Relaxed structures: amorphous SiO2/HfO2 with an oxide layer of 75% Mg and 25% Sm

Each slab has the added oxide between SiO2 below and HfO2 above. Learned potentials melted, quenched and relaxed it. DFT then relaxed only its middle, for up to 12 steps.

A slab (Hf24Mg6O105Si24Sm2), relaxed in r2SCAN:
161
Lattice="10.5 0 0 0 10.5 0 0 0 28" pbc="T T F"
O 4.816 9.271 5.201
O 5.303 1.534 5.328
O 2.946 6.941 5.425
O 7.318 10.379 5.413
O 1.127 8.597 5.516
O 5.71 4.229 5.629
Si 5.718 0.02 5.775
O 1.994 0.681 5.845
O 5.503 6.865 5.909
Si 4.252 7.87 5.917
O 0.053 6.23 5.992
O 7.854 5.862 6.127
Si 1.434 7.113 6.11
O 9.991 10.393 6.119
Si 5.011 2.874 6.21
O 3.381 3.003 6.176
O 0.699 2.908 6.285
Si 1.025 9.971 6.344
Si 8.499 0.38 6.425
O 8.59 2.023 6.402
Si 6.28 5.552 6.416
Si 2.096 2.129 6.601
Si 9.253 5.872 6.96
Si 9.8 2.844 7.132
O 5.594 0.103 7.398
O 3.852 8.416 7.384
O 9.397 4.352 7.498
O 1.685 7.072 7.73
O 5.571 2.79 7.754
O 1.512 9.627 7.874
O 8.112 10.235 7.868
O 6.005 5.307 8.017
O 2.183 1.842 8.205
O 9.069 6.907 8.223
Si 2.499 8.381 8.266
O 10.091 1.973 8.469
Si 6.66 10.375 8.58
Si 5.738 3.947 8.893
O 6.138 8.955 9.187
Si 1.009 1.91 9.316
O 7.107 3.6 9.67
Si 9.322 7.42 9.706
O 10.085 8.844 9.696
O 4.437 4.029 9.769
O 2.717 8.207 9.855
O 6.911 0.635 10.097
O 0.859 0.602 10.224
O 1.357 3.127 10.308
Mg 3.82 5.685 10.38
O 5.404 6.651 10.368
Si 6.332 7.891 10.399
O 10.243 6.335 10.46
O 7.936 7.631 10.512
Si 0.073 9.865 10.827
Si 7.51 3.667 11.212
O 3.529 10.293 11.341
O 8.505 2.374 11.398
Si 2.749 8.929 11.353
Si 7.936 0.873 11.466
Mg 5.331 0.139 11.648
O 8.215 5.067 11.554
O 2.487 5.191 11.693
O 9.245 10.371 11.67
Si 1.548 3.807 11.761
Si 9.701 5.656 11.834
O 5.945 8.714 11.817
O 1.151 9.131 11.832
O 0.072 4.353 12.177
O 6.3 3.612 12.272
O 3.499 7.801 12.312
O 6.91 0.658 12.68
O 2.216 3.102 13.037
O 9.591 6.75 12.983
Si 4.973 8.069 13.053
O 5.807 6.744 13.506
Mg 7.798 7.16 13.718
Hf 2.904 5.122 13.752
Hf 6.433 4.497 14.031
O 4.787 9.357 14.03
Sm 10.266 9.691 14.406
O 1.641 0.564 14.586
Mg 6.448 0.738 14.643
O 4.512 4.324 14.608
O 8.094 5.352 14.594
O 1.265 4.88 14.682
Mg 10.066 5.871 14.841
O 3.14 6.758 14.85
O 8.245 8.672 14.792
O 0.599 7.682 14.919
O 4.589 1.506 15.04
O 6.828 2.733 14.992
O 9.502 2.134 15.218
Hf 3.362 10.453 15.201
Sm 1.099 2.731 15.486
Si 1.938 7.356 15.746
O 2.564 8.79 16.216
Hf 4.907 3.07 16.32
Hf 8.369 3.221 16.372
O 6.729 10.386 16.432
O 9.908 4.523 16.521
O 9.834 10.014 16.542
O 6.463 4.444 16.661
Hf 8.088 8.74 16.813
O 3.104 3.666 16.98
O 1.502 6.431 17.026
O 3.246 0.469 17.109
O 6.642 7.44 17.313
O 9.386 7.316 17.421
O 0.926 1.927 17.705
O 8.309 1.879 17.862
O 5.203 2.099 18.012
Hf 10.133 5.704 18.133
O 3.737 7.314 18.08
Hf 10.118 0.574 18.183
Hf 3.012 5.506 18.2
Hf 6.548 5.758 18.22
Hf 3.128 9.203 18.178
Hf 6.528 0.646 18.258
Mg 2.875 1.963 18.38
O 8.312 4.855 18.691
O 8.233 9.856 18.7
O 4.835 4.808 18.766
O 1.257 9.777 18.781
O 4.942 9.852 18.802
O 1.297 4.697 18.851
O 3.06 0.67 20.38
O 6.556 0.667 20.381
O 10.06 0.666 20.386
O 3.062 5.92 20.388
O 6.558 5.917 20.39
O 10.057 5.916 20.39
O 3.055 3.393 20.582
O 6.556 3.392 20.582
O 10.061 3.389 20.581
O 3.056 8.645 20.585
O 6.559 8.639 20.58
O 10.057 8.64 20.577
Hf 1.307 4.505 20.875
Hf 4.806 4.507 20.875
Hf 8.309 4.506 20.873
Hf 1.306 9.756 20.867
Hf 4.809 9.754 20.868
Hf 8.307 9.755 20.867
Hf 3.057 1.917 21.967
Hf 6.555 1.919 21.965
Hf 10.058 1.92 21.968
Hf 3.057 7.17 21.972
Hf 6.558 7.168 21.972
Hf 10.058 7.172 21.969
O 1.315 0.624 22.34
O 4.809 0.624 22.34
O 8.3 0.627 22.337
O 1.314 5.877 22.344
O 4.808 5.873 22.35
O 8.309 5.876 22.346
O 1.306 3.064 22.4
O 4.803 3.064 22.396
O 8.309 3.066 22.393
O 1.303 8.317 22.394
O 4.809 8.314 22.393
O 8.308 8.318 22.393

A slab (Hf24Mg6O105Si24Sm2), relaxed in r2SCAN:
161
Lattice="10.5 0 0 0 10.5 0 0 0 28" pbc="T T F"
O 3.835 1.949 5.099
O 5.42 7.312 5.098
O 4.566 9.791 5.182
O 4.214 4.76 5.346
O 7.179 9.641 5.26
O 2.009 0.063 5.533
O 2.869 7.014 5.637
O 0.617 8.298 5.59
O 9.753 10.49 5.591
Si 3.579 0.453 5.742
O 0.619 5.64 5.726
Si 5.799 8.831 5.664
Si 4.319 6.324 5.842
O 7.817 1.751 5.949
Si 3.627 3.347 5.945
Si 8.202 0.136 6.072
O 2.006 3.444 6.123
Si 0.658 9.84 6.088
O 9.778 3.491 6.233
Si 1.352 7.005 6.186
Si 0.667 4.243 6.556
Si 8.435 2.931 6.933
O 3.978 0.544 7.321
O 4.425 3.103 7.341
O 5.976 8.555 7.257
O 4.625 6.351 7.444
O 7.401 4.099 7.456
O 0.725 9.852 7.696
O 8.092 10.269 7.666
O 1.272 7.04 7.819
Si 4.677 1.736 8.179
O 0.771 4.534 8.154
O 8.822 2.155 8.3
Si 5.634 7.336 8.27
O 6.238 1.427 8.503
Si 7.788 0.97 8.714
O 6.863 6.361 8.72
Si 6.923 4.762 8.863
Si 0.799 5.945 8.957
O 5.426 4.344 9.303
Si 1.048 9.586 9.286
O 5.011 7.933 9.609
O 2.54 8.928 9.572
O 4.044 2.152 9.665
O 9.922 6.274 9.723
O 10.319 8.749 9.858
O 7.806 4.191 10.114
O 1.957 5.838 10.066
O 1.137 0.44 10.181
O 7.984 0.398 10.16
Si 4.643 3.486 10.408
Si 3.803 8.552 10.503
Si 9.659 7.554 10.783
O 8.127 7.762 11.157
O 3.8 4.548 11.261
O 4.573 9.722 11.318
O 5.842 2.876 11.404
Si 2.811 5.835 11.404
O 0.29 2.536 11.494
Si 7.36 3.561 11.529
O 3.466 7.324 11.549
Si 0.6 0.998 11.606
Si 8.282 0.6 11.715
O 8.193 2.225 11.995
Mg 6.583 8.432 12.007
O 9.756 0.133 12.083
O 0.07 7.391 12.103
Hf 5.171 0.793 12.547
O 7.068 10.366 12.453
O 3.65 2.063 12.7
O 7.623 4.498 12.794
O 2.077 5.591 12.823
O 1.536 0.644 12.943
Mg 9.851 3.273 12.97
O 5.994 7.537 13.618
Si 2.408 1.798 13.671
O 1.462 3.136 13.772
Mg 7.545 6.471 14.05
O 4.541 10.144 13.983
Si 1.747 4.694 14.126
Sm 0.43 7.564 14.226
O 5.93 1.773 14.258
Mg 4.378 8.227 14.437
Mg 7.169 3.267 14.473
O 0.216 5.188 14.511
O 9.091 2.742 14.676
O 8.842 7.793 14.932
O 2.518 8.124 15.085
O 2.89 1.524 15.233
O 2.804 4.913 15.277
O 7.727 4.96 15.336
Hf 4.869 0.735 15.631
Hf 9.675 3.989 16.032
O 4.413 9.352 16.502
O 0.971 3.373 16.686
Sm 7.9 8.753 16.714
O 6.473 0.187 16.797
O 5.957 3.325 16.838
O 1.065 6.848 16.865
O 1.525 10.242 17.048
O 6.473 6.858 17.071
Hf 2.579 8.431 17.08
Hf 2.231 5.102 17.238
Hf 2.089 1.788 17.302
Hf 7.238 4.979 17.253
O 9.143 0.287 17.379
O 8.481 3.279 17.421
Mg 7.717 1.552 17.543
O 9.129 5.675 17.506
O 3.641 6.487 17.478
O 4.081 1.245 17.677
O 3.188 3.503 18.033
O 9.297 8.432 18.386
Hf 0.05 10.133 18.54
Hf 5.204 10.151 18.495
Hf 5.047 3.07 18.552
Hf 10.419 6.781 18.567
Hf 5.175 7.03 18.602
O 3.893 8.655 18.807
O 1.175 1.39 18.997
O 5.984 4.996 18.963
O 1.247 5.255 19.014
O 1.258 8.441 18.982
O 6.482 8.64 18.971
O 6.32 1.501 19.054
O 5.182 3.289 20.684
O 10.436 3.273 20.685
O 5.185 6.779 20.684
O 10.44 6.776 20.686
O 5.184 10.277 20.677
O 10.433 10.282 20.679
O 2.461 3.283 20.883
O 7.71 3.283 20.878
O 2.463 6.78 20.879
O 7.715 6.777 20.873
O 2.46 10.282 20.872
O 7.707 10.278 20.883
Hf 1.345 1.531 21.166
Hf 6.598 1.531 21.165
Hf 1.347 5.031 21.171
Hf 6.594 5.031 21.169
Hf 1.348 8.531 21.163
Hf 6.597 8.526 21.165
Hf 3.931 3.283 22.27
Hf 9.181 3.278 22.267
Hf 3.933 6.781 22.269
Hf 9.181 6.777 22.266
Hf 3.931 10.28 22.26
Hf 9.184 10.278 22.265
O 5.224 1.532 22.632
O 10.474 1.526 22.639
O 5.225 5.034 22.643
O 10.474 5.026 22.641
O 5.225 8.531 22.636
O 10.475 8.533 22.633
O 2.784 1.529 22.691
O 8.035 1.532 22.692
O 2.784 5.034 22.7
O 8.033 5.031 22.695
O 2.784 8.535 22.69
O 8.034 8.524 22.692

A slab (Hf24Mg6O105Si24Sm2), relaxed in r2SCAN:
161
Lattice="10.5 0 0 0 10.5 0 0 0 28" pbc="T T F"
O 3.696 0.195 5.088
O 1.957 2.213 5.125
O 0.95 10.071 5.174
O 6.264 9.827 5.288
Si 2.177 0.62 5.548
O 7.103 7.134 5.461
O 8.821 9.131 5.471
O 6.562 4.452 5.556
O 1.336 4.87 5.642
O 9.173 5.46 5.551
O 0.394 7.495 5.803
Si 5.102 0.3 5.944
O 3.919 3.954 5.9
Si 7.304 8.705 5.916
Si 2.313 3.588 5.992
Si 7.601 5.665 5.998
Si 10.387 9.056 5.959
O 5.554 1.892 6.064
Si 0.138 5.901 6.152
Si 5.445 3.518 6.358
O 2.238 0.575 7.156
O 4.855 10.169 7.428
O 2.057 3.175 7.539
O 6.982 8.707 7.529
O 10.259 9.547 7.501
O 7.612 5.646 7.62
O 0.058 5.784 7.767
O 5.776 3.847 7.948
Si 1.889 1.726 8.224
O 4.657 7.613 8.333
Si 5.565 8.991 8.294
O 0.335 1.472 8.62
Si 6.919 4.729 8.752
O 1.943 7.247 8.79
Si 10.296 10.442 8.83
Si 0.607 6.362 9.161
O 2.909 1.546 9.44
O 8.199 3.933 9.42
Si 3.447 7.154 9.365
O 8.727 0.026 9.474
O 3.704 5.604 9.708
O 6.081 9.592 9.698
O 9.88 7.138 9.833
O 0.761 9.796 9.955
O 1.109 5.137 10.12
O 6.252 5.446 10.053
O 4.743 3.32 10.272
Si 7.553 9.817 10.369
Si 4.813 4.893 10.619
Si 3.608 2.271 10.678
O 3.565 7.981 10.732
Si 8.778 4.024 10.939
O 8.046 8.414 10.953
O 10.244 3.292 11.206
Si 1.151 4.129 11.375
Si 9.284 7.425 11.401
O 4.37 1.176 11.548
O 2.439 3.116 11.458
O 8.962 5.579 11.508
O 7.058 0.329 11.644
Si 0.707 9.662 11.604
O 0.245 8.111 11.897
O 7.811 3.266 11.964
O 10.229 0.256 12.193
O 4.736 5.127 12.195
Si 3.474 8.646 12.195
O 2.256 9.73 12.188
Si 5.519 0.358 12.344
Mg 8.773 1.503 12.366
O 4.924 9.361 12.42
O 1.312 4.914 12.79
Sm 6.975 5.313 13.136
O 8.812 7.31 13.074
Mg 10.181 5.827 13.361
O 3.318 7.616 13.429
Mg 3.271 4.603 13.451
O 5.51 0.977 13.82
O 8.643 1.284 14.279
O 3.862 2.99 14.424
O 8.861 4.98 14.374
O 6.219 7.103 14.408
O 1.561 1.151 14.678
Hf 3.479 1.136 14.844
O 6.559 3.881 14.919
Mg 6.91 1.639 15.039
O 3.988 5.408 15.14
Hf 4.382 7.302 15.087
Sm 8.296 8.232 15.098
Hf 10.221 0.898 15.347
O 10.299 9.434 15.358
O 4.277 9.576 15.514
O 6.939 10.068 15.827
Hf 8.119 4.587 16.137
Hf 4.778 3.778 16.217
O 9.5 3.078 16.302
O 8.858 6.534 16.502
Si 5.6 9.538 16.509
O 3.491 1.889 16.661
O 6.2 2.219 16.811
Mg 1.09 8.776 16.82
O 2.713 7.373 16.887
O 5.714 7.922 16.881
O 6.245 5.125 17.145
O 10.086 0.904 17.407
O 3.706 4.497 17.78
O 9.929 8.55 17.852
O 2.171 10.038 17.945
O 5.026 10.191 17.898
O 0.737 4.925 18.1
Mg 3.595 8.736 18.128
Hf 9.914 3.109 18.218
O 8.673 4.683 18.267
Hf 2.519 5.906 18.412
Hf 6.228 6.55 18.444
Hf 9.76 6.484 18.392
Hf 6.407 1.205 18.52
Hf 2.815 1.306 18.463
O 7.591 10.063 18.567
Hf 9.447 10.177 18.802
O 1.159 2.275 19.04
O 4.6 2.005 19.127
O 8.21 2.121 19.054
O 4.406 7.199 19.06
O 1.1 7.275 19.116
O 7.954 7.261 19.084
O 2.792 0.819 20.68
O 6.296 0.819 20.68
O 9.795 0.819 20.681
O 2.799 6.07 20.68
O 6.301 6.069 20.677
O 9.796 6.068 20.679
O 2.8 3.346 20.88
O 6.302 3.348 20.877
O 9.799 3.347 20.878
O 2.799 8.598 20.874
O 6.298 8.597 20.872
O 9.799 8.596 20.874
Hf 1.048 2.235 21.166
Hf 4.551 2.236 21.165
Hf 8.049 2.234 21.166
Hf 1.049 7.486 21.162
Hf 4.548 7.485 21.16
Hf 8.048 7.485 21.159
Hf 2.8 4.821 22.267
Hf 6.302 4.824 22.265
Hf 9.799 4.821 22.266
Hf 2.797 10.072 22.265
Hf 6.297 10.069 22.264
Hf 9.797 10.071 22.265
O 1.046 0.866 22.639
O 4.546 0.867 22.636
O 8.047 0.868 22.641
O 1.05 6.116 22.635
O 4.551 6.117 22.634
O 8.049 6.12 22.637
O 1.048 3.675 22.694
O 4.553 3.677 22.691
O 8.05 3.678 22.691
O 1.048 8.926 22.687
O 4.549 8.925 22.688
O 8.046 8.926 22.684

A slab (Hf24Mg6O105Si24Sm2), relaxed in r2SCAN:
161
Lattice="10.5 0 0 0 10.5 0 0 0 28" pbc="T T F"
O 8.274 3.358 5.034
O 6.327 1.685 5.115
O 5.627 4.313 5.35
O 10.084 5.055 5.443
O 4.597 10.316 5.476
O 1.891 0.118 5.574
Si 6.782 3.162 5.606
O 0.167 2.249 5.749
Si 9.652 3.538 5.89
O 1.067 7.062 5.896
O 9.02 7.674 5.916
O 9.786 10.264 5.875
Si 5.993 0.391 6.043
O 7.184 9.766 5.978
O 3.271 8.268 6.115
O 3.303 5.57 6.191
Si 3.222 9.884 6.196
Si 0.534 0.724 6.278
Si 10.114 6.482 6.254
Si 8.67 9.215 6.406
Si 4.653 4.762 6.615
Si 2.508 6.942 6.608
O 6.888 3.154 7.234
O 4.352 3.371 7.452
O 9.363 3.619 7.473
O 5.704 0.952 7.567
O 5.41 5.811 7.581
O 3.261 10.345 7.748
O 9.987 6.098 7.846
O 0.81 0.624 7.907
Si 5.638 2.513 8.04
O 8.748 9.251 8.028
O 2.224 7.022 8.2
Si 9.175 4.836 8.512
O 6.569 7.898 8.525
Si 2.168 0.381 8.797
O 7.698 5.417 8.776
Si 6.348 6.304 8.781
Si 7.729 8.853 9.234
O 2.676 1.792 9.38
O 5.405 2.587 9.615
Si 2.249 7.898 9.61
O 1.816 9.479 9.624
O 9.978 4.717 9.933
O 6.922 10.076 9.905
O 5.695 5.758 10.227
Si 4.001 2.104 10.343
O 3.679 7.805 10.379
O 8.511 8.162 10.446
O 1.251 6.877 10.475
Mg 5.056 9.515 10.603
O 4.199 0.689 11.025
Si 0.164 5.725 11.022
O 3.549 3.266 11.375
Mg 8.225 10.442 11.392
Sm 3.225 5.635 11.53
O 9.775 1.004 11.728
Si 6.326 5.535 11.751
O 9.583 6.431 11.923
O 7.048 4.124 12.047
O 1.149 4.908 12.004
O 6.994 6.971 12.064
Si 8.515 7.634 12.228
O 5.9 9.406 12.407
O 6.811 1.476 12.613
O 8.964 9.119 12.637
Mg 2.832 1.881 12.732
O 5.068 5.642 12.762
Si 10.063 1.816 13.042
O 1.996 10.353 12.953
O 0.991 2.584 13.061
Si 7.282 2.979 13.229
Si 5.899 0.265 13.275
O 8.883 2.893 13.409
Mg 0.203 9.592 13.389
O 4.377 0.753 13.566
Mg 5.468 7.741 13.553
O 2.787 5.772 13.959
O 8.399 7.182 14.02
Si 3.156 10.199 14.025
Hf 1.434 4.339 14.061
O 3.741 8.711 14.191
O 10.139 0.792 14.383
O 3.22 3.227 14.448
O 0.508 7.881 14.427
O 6.486 3.31 14.597
Mg 4.771 4.76 14.646
O 10.215 5.295 14.586
O 6.544 10.355 14.694
Si 9.795 6.896 14.783
O 5.701 6.642 15.168
O 2.685 0.57 15.32
Sm 2.517 7.5 15.801
O 0.988 3.286 15.866
Hf 0.022 1.54 16.222
Hf 3.195 2.269 16.248
O 8.939 2.768 16.449
Hf 7.168 6.832 16.429
O 9.302 6.762 16.358
Hf 6.014 10.269 16.547
O 5.055 1.569 16.565
O 4.648 4.104 16.611
Hf 9.787 4.677 16.671
O 7.669 4.875 16.713
O 1.251 5.747 16.728
O 4.581 8.917 16.815
O 1.401 9.029 16.84
Hf 6.819 2.94 16.861
O 7.586 8.858 16.88
O 1.781 1.389 17.512
O 7.285 0.992 17.582
O 9.88 0.509 17.753
O 5.958 6.58 18.073
O 3.361 6.55 18.249
Hf 4.817 4.904 18.42
Hf 1.233 10.07 18.403
Hf 8.33 9.925 18.505
O 10.338 4.431 18.569
Hf 1.625 5.405 18.627
Hf 4.665 8.168 18.61
O 6.309 3.6 18.74
O 2.983 3.993 18.928
O 6.386 9.186 19.05
O 10.026 8.971 19.078
O 2.966 9.134 19.092
O 1.245 5.166 20.672
O 4.747 5.17 20.673
O 8.238 5.17 20.674
O 1.245 10.415 20.667
O 4.746 10.418 20.668
O 8.237 10.419 20.668
O 1.249 2.64 20.862
O 4.75 2.642 20.868
O 8.248 2.643 20.866
O 1.248 7.889 20.864
O 4.748 7.891 20.868
O 8.247 7.892 20.866
Hf 9.998 9.003 21.15
Hf 2.999 3.755 21.154
Hf 6.498 3.76 21.157
Hf 9.999 3.755 21.154
Hf 3 9.004 21.151
Hf 6.497 9.009 21.154
Hf 1.248 1.167 22.25
Hf 4.749 1.169 22.254
Hf 8.247 1.17 22.252
Hf 1.248 6.418 22.254
Hf 4.749 6.419 22.258
Hf 8.246 6.42 22.257
O 2.998 5.124 22.627
O 6.496 5.126 22.635
O 9.997 5.124 22.625
O 2.997 10.373 22.622
O 6.496 10.375 22.63
O 9.996 10.374 22.62
O 2.998 2.314 22.68
O 6.499 2.317 22.68
O 10 2.315 22.679
O 2.997 7.566 22.681
O 6.499 7.568 22.682
O 9.999 7.566 22.68

A slab (Hf24Mg6O105Si24Sm2), relaxed in r2SCAN:
161
Lattice="10.5 0 0 0 10.5 0 0 0 28" pbc="T T F"
O 10.432 10.447 5.083
O 2.629 0.649 5.184
O 0.204 5.222 5.181
O 7.85 9.579 5.206
O 2.8 4.302 5.3
O 0.784 2.546 5.361
O 5.471 4.987 5.412
O 8.093 5.905 5.372
O 9.876 7.841 5.534
O 6.049 7.687 5.565
O 5.212 10.276 5.58
Si 1.084 0.961 5.664
Si 1.238 4.073 5.762
Si 9.383 9.387 5.776
O 4.524 2.376 5.896
Si 6.55 6.152 5.879
Si 9.622 6.257 5.881
Si 4.257 4.004 5.996
Si 6.425 9.243 5.964
Si 4.026 0.804 6.052
O 1.032 0.646 7.252
O 1.184 4.244 7.374
O 9.28 9.691 7.381
O 6.723 6.075 7.473
O 9.85 6.064 7.5
O 3.598 0.367 7.585
O 4.113 4.438 7.553
O 6.734 9.429 7.566
Si 8.024 10.09 8.329
Si 2.177 0.593 8.374
O 7.815 1.216 8.42
Si 0.467 5.274 8.394
O 5.628 2.714 8.699
Si 4.759 4.056 8.959
Si 6.75 6.348 9.044
O 2.249 1.969 9.213
O 7.944 3.659 9.164
O 1.614 6.027 9.244
Si 7.082 2.343 9.27
O 1.672 9.999 9.466
O 10.234 4.487 9.608
O 5.684 5.24 9.623
O 8.177 6.132 9.734
O 6.15 7.669 9.806
O 8.122 9.441 9.788
O 3.689 3.854 10.116
Si 8.745 4.649 10.16
Si 3.026 2.449 10.537
Si 6.926 8.839 10.701
O 6.861 1.94 10.828
O 4.21 1.424 10.897
Si 1.851 6.364 10.87
O 1.268 7.862 10.866
Si 1.313 9.432 10.958
O 5.867 9.998 11.055
O 3.418 6.335 11.23
Si 5.638 1.029 11.525
Mg 5.296 6.11 11.452
O 8.444 4.386 11.698
O 2.065 2.775 11.758
O 10.44 9.843 11.768
O 2.535 9.953 11.932
O 7.499 8.147 12.014
O 1.17 5.513 12.087
Mg 6.934 3.29 12.644
O 5.499 4.623 12.773
O 5.848 1.536 13.009
O 5.323 7.221 13.057
O 9.763 7.59 13.209
Si 1.572 2.718 13.3
Si 10.117 9.116 13.291
Sm 3.343 5.318 13.378
Sm 9.633 5.416 13.491
Si 6.753 7.918 13.478
Si 2.161 10.249 13.485
O 1.319 1.134 13.597
O 0.091 3.257 13.573
O 1.097 9.191 14.007
O 6.215 9.305 14.084
O 9.154 10.181 14.119
Mg 9.867 1.511 14.161
Mg 4.349 8.464 14.25
O 2.704 3.304 14.264
O 7.816 3.676 14.37
O 7.521 6.77 14.363
O 3.499 10.265 14.364
O 3.034 7.07 14.546
Mg 6.256 5.1 14.621
Mg 5.54 0.618 14.673
O 4.544 4.802 15.795
O 6.91 1.083 16.017
O 9.622 5.216 15.966
O 4.395 1.551 16.138
O 9.491 1.668 16.064
O 9.64 8.471 16.206
O 4.39 8.663 16.232
O 1.836 1.562 16.328
Hf 8.383 3.483 16.333
O 1.962 5.087 16.327
Hf 8.441 10.226 16.347
Hf 3.139 3.287 16.447
O 7.098 5.234 16.431
O 7.165 8.588 16.432
Hf 3.056 6.898 16.52
O 1.915 8.65 16.481
Hf 8.349 6.895 16.643
Hf 3.119 10.357 16.689
Hf 5.784 1.548 17.745
Hf 0.425 1.64 17.753
O 7.043 3.173 17.806
Hf 0.493 5.094 17.758
O 4.634 6.708 17.801
Hf 5.719 8.536 17.797
Hf 0.425 8.577 17.783
O 9.83 3.41 17.852
Hf 5.692 4.939 17.862
O 9.805 10.376 17.865
O 4.487 3.303 18.021
O 9.811 6.778 18.078
O 4.572 10.351 18.082
O 1.853 3.313 18.197
O 1.808 6.836 18.218
O 1.793 10.387 18.305
O 7.143 10.418 18.258
O 7.187 6.91 18.372
O 5.876 8.613 19.817
O 0.613 1.572 19.914
O 0.7 5.082 19.881
O 5.891 5.188 19.887
O 0.637 8.557 19.937
O 3.167 8.602 19.998
O 3.184 1.484 20.144
O 5.979 1.637 20.055
O 3.245 5.141 20.058
Hf 2.344 3.348 20.285
O 8.439 4.841 20.347
Hf 2.138 6.803 20.304
Hf 7.171 10.297 20.291
Hf 2.056 10.299 20.368
Hf 7.38 6.668 20.475
O 8.415 8.693 20.518
O 8.49 1.209 20.943
Hf 7.291 3.146 21.433
Hf 4.654 8.575 21.413
Hf 10.018 5.027 21.531
Hf 4.774 5.276 21.566
Hf 10.076 8.368 21.569
Hf 4.706 1.389 21.665
Hf 10.251 1.689 21.664
O 3.93 3.353 21.736
O 1.015 3.352 21.811
O 6.003 7.105 21.849
O 0.824 6.779 21.873
O 3.511 6.893 21.902
O 5.949 10.112 21.861
O 8.884 6.719 21.992
O 3.4 10.236 21.974
O 0.423 10.264 22.017
O 9.102 3.299 22.373
O 6.462 4.632 22.353
O 6.232 2.079 22.673

A slab (Hf24Mg6O105Si24Sm2), relaxed in r2SCAN:
161
Lattice="10.5 0 0 0 10.5 0 0 0 29" pbc="T T F"
O 8.019 7.15 5.481
O 6.321 9.27 5.587
O 5.318 6.712 5.733
O 8.17 0.663 5.937
O 4.869 4.063 5.874
O 5.598 1.404 6.109
O 0.346 6.641 6.128
Si 6.573 7.713 6.059
O 3.066 2.214 6.287
Si 6.651 0.181 6.373
O 2.818 5.676 6.38
O 0.367 1.914 6.525
Si 4.449 5.534 6.474
Si 9.285 6.987 6.52
Si 4.62 2.615 6.606
O 8.524 3.012 6.706
Si 9.27 1.555 6.802
O 1.88 10.378 6.852
Si 1.857 1.486 7.084
Si 1.638 6.504 7.13
O 9.398 8.479 7.172
O 8.886 5.684 7.402
O 2.342 7.92 7.45
O 6.735 7.722 7.679
Si 8.494 4.187 7.818
O 6.513 10.289 7.972
O 9.37 0.597 8.125
O 4.791 5.529 8.069
Si 1.972 9.331 8.085
O 4.869 2.918 8.208
Si 9.541 9.507 8.428
O 7.057 4.287 8.519
O 1.124 5.967 8.597
O 2.27 1.735 8.671
O 9.59 3.572 8.846
Si 6.81 8.898 8.789
Si 5.484 4.293 8.863
O 0.569 9.319 8.921
O 3.149 9.835 9.077
O 8.34 9.02 9.388
O 5.798 8.475 9.943
Si 1.884 2.503 10.081
Si 1.133 5.52 10.147
O 2.138 4.145 10.155
Si 9.688 3.47 10.44
O 5.626 4.039 10.502
O 0.326 2.28 10.585
Si 3.126 10.391 10.642
O 1.264 7.015 10.833
O 10.304 4.922 10.867
O 2.73 1.456 11.007
O 8.246 3.169 11.021
O 4.549 10.214 11.34
Si 5.713 9.079 11.462
O 1.908 9.621 11.47
O 7.195 9.785 11.616
Si 6.846 3.813 11.66
Si 0.98 8.282 11.828
O 10.004 9.168 11.842
O 7.174 5.174 12.375
Si 8.494 9.517 12.53
O 5.435 8.05 12.605
Mg 0.653 0.621 12.708
O 6.57 2.527 12.725
Mg 6.763 6.826 13.216
O 1.467 7.71 13.235
O 8.61 0.546 13.258
O 0.701 2.436 13.27
O 8.225 8.377 13.622
Si 7.578 1.823 13.798
O 8.688 2.986 14.223
O 0.539 10.081 14.35
Si 10.341 2.847 14.513
O 5.731 6.19 14.717
Hf 1.703 8.658 14.949
O 6.823 1.188 15.114
O 0.16 4.399 15.059
O 3.648 9.378 15.154
O 3.836 4.448 15.412
Mg 4.698 7.72 15.428
Sm 8.964 9.47 15.586
O 10.379 1.807 15.748
Mg 8.53 4.63 15.713
Si 5.357 4.989 15.723
Mg 5.357 10.288 15.677
O 6.619 3.939 15.781
O 0.024 7.908 15.826
Hf 1.974 4.992 15.876
O 2.829 6.945 15.937
O 6.644 8.672 16.041
Hf 6.842 2.382 17.232
O 1.822 3.447 17.191
O 8.742 3.385 17.202
O 5.383 5.83 17.163
O 8.423 6.003 17.273
O 4.903 0.561 17.435
O 4.923 3.048 17.436
O 8.409 0.828 17.499
O 1.348 5.883 17.587
O 1.545 0.886 17.672
Hf 10.19 1.959 17.704
Mg 10.186 7.201 17.675
Hf 6.846 7.46 17.715
O 4.759 8.205 17.71
Hf 3.268 2.06 17.927
O 8.73 8.603 17.858
Hf 2.914 7.416 18.073
O 1.192 8.499 18.104
O 7.017 3.414 18.961
Hf 8.545 4.776 18.99
Sm 5.077 4.597 19.076
Hf 4.961 9.86 19.094
O 10.305 3.407 19.174
Hf 1.439 4.599 19.176
Hf 1.583 10.083 19.196
Hf 8.24 10.102 19.157
O 6.672 8.763 19.276
O 3.069 3.39 19.397
O 10.171 0.522 19.483
O 3.121 6.055 19.527
O 6.915 6.08 19.505
O 3.207 8.848 19.517
O 3.301 0.812 19.58
O 6.636 0.764 19.577
O 10.194 6.027 19.57
O 1.467 4.888 21.262
O 4.962 4.889 21.264
O 8.472 4.891 21.264
O 1.462 10.139 21.256
O 4.972 10.14 21.258
O 8.467 10.141 21.257
O 1.471 2.167 21.445
O 4.965 2.168 21.45
O 8.468 2.167 21.45
O 1.468 7.413 21.454
O 4.967 7.415 21.452
O 8.465 7.416 21.453
Hf 3.217 1.049 21.736
Hf 10.219 1.048 21.737
Hf 6.717 1.05 21.738
Hf 3.217 6.296 21.747
Hf 6.716 6.299 21.744
Hf 10.217 6.297 21.747
Hf 1.47 3.632 22.843
Hf 4.966 3.632 22.845
Hf 8.47 3.632 22.843
Hf 1.467 8.883 22.841
Hf 4.968 8.884 22.841
Hf 8.467 8.887 22.842
O 3.213 4.923 23.221
O 6.717 4.926 23.215
O 10.222 4.925 23.221
O 3.215 10.173 23.204
O 6.719 10.179 23.213
O 10.216 10.177 23.212
O 3.217 2.479 23.27
O 6.717 2.486 23.266
O 10.221 2.483 23.263
O 3.219 7.733 23.273
O 6.716 7.736 23.27
O 10.215 7.735 23.27
